Relaxed structures from a DFT study of the aqueous oxidation of the Si-Ge bond of Si(GeH3)(OH)2-GeH3 (a cluster model of SiGe) by H2O2 with NH3; 3 further explicit waters, its parts already together, multistep oxidation

They can include metastable forms and fragments. Learned potentials proposed many of the starting structures.

The reactants' complex (2 Ge, 19 H, 1 N, 7 O and 1 Si atoms, singlet), relaxed in B3LYP-D4 in a continuum of water:
30
pbc="F F F"
O 0.127 -0.101 0.136
Si 0.913 0.906 1.122
O 0.125 2.363 1.308
Ge 3.101 1.329 0.212
Ge 1.056 0.005 3.343
O -0.796 0.766 -2.103
O -2.165 0.307 -2.059
N -1.974 -1.598 0.75
O 0.93 -2.245 -1.212
O -0.699 3.359 -1.123
O -1.659 -2.363 -2.059
H -0.413 0.434 -1.213
H -0.175 2.798 0.47
H 3.922 0.026 0.042
H 3.018 1.978 -1.194
H 3.962 2.277 1.083
H 1.722 0.968 4.354
H -0.343 -0.346 3.907
H 1.883 -1.303 3.364
H -2.794 -1.046 1.021
H -2.06 -0.675 -2.173
H -1.772 -2.279 1.488
H -1.125 -0.955 0.583
H -2.169 -2.092 -0.135
H 0.738 -1.419 -0.681
H 1.578 -1.973 -1.879
H -0.829 2.492 -1.578
H -1.581 3.76 -1.087
H -0.683 -2.415 -1.883
H -1.837 -2.959 -2.801

The products' complex (2 Ge, 19 H, 1 N, 7 O and 1 Si atoms, singlet), relaxed in B3LYP-D4 in a continuum of water:
30
pbc="F F F"
O -1.491 0.45 -0.19
Si -0.141 1.297 -0.167
O 0.669 1.243 1.281
Ge -0.506 3.618 -0.627
Ge 0.775 0.391 -3.063
O 0.971 0.749 -1.284
O -1.323 -2.064 -0.91
N 0.767 -2.465 0.934
O -0.227 -0.744 2.981
O 2.874 -0.896 -0.18
O -2.689 -0.292 2.007
H -1.402 -1.082 -0.683
H 0.396 0.555 1.933
H 0.784 4.472 -0.54
H -1.515 4.264 0.355
H -1.079 3.856 -2.046
H 0.651 -1.135 -3.187
H -0.488 1.121 -3.542
H 2.055 0.927 -3.718
H 1.612 -1.989 0.548
H -0.977 -2.085 -1.815
H -0.001 -2.421 0.221
H 0.985 -3.44 1.16
H 0.454 -1.962 1.789
H -1.194 -0.607 2.786
H -0.129 -0.711 3.944
H 3.344 -1.311 -0.918
H 2.248 -0.257 -0.603
H -2.269 0.049 1.15
H -3.151 0.47 2.387

An intermediate (2 Ge, 19 H, 1 N, 7 O and 1 Si atoms, singlet), relaxed in B3LYP-D4 in a continuum of water:
30
pbc="F F F"
O -1.522 0.512 0.715
Si -0.574 1.001 -0.617
O 0.019 2.413 0.267
Ge -1.757 2.263 -2.291
Ge 1.727 0.36 -1.073
O -0.889 -0.637 -1.465
O -2.291 -1.07 -1.447
N 0.049 -3.016 -0.353
O 1.047 -2.534 2.217
O 1.8 1.982 2.274
O 0.06 -0.109 2.908
H -2.108 -0.231 0.497
H -0.681 2.936 0.689
H -2.662 1.431 -3.239
H -0.766 3.013 -3.219
H -2.667 3.365 -1.685
H 2.247 -0.71 -0.077
H 1.96 -0.243 -2.481
H 2.707 1.554 -0.956
H 0.779 -3.426 -0.943
H -2.643 -0.682 -2.269
H 0.434 -2.845 0.611
H -0.272 -2.108 -0.775
H -0.74 -3.668 -0.3
H 2.013 -2.457 2.178
H 0.727 -1.631 2.487
H 1.197 2.186 1.512
H 2.624 1.68 1.862
H -0.57 0.091 2.176
H 0.755 0.579 2.797
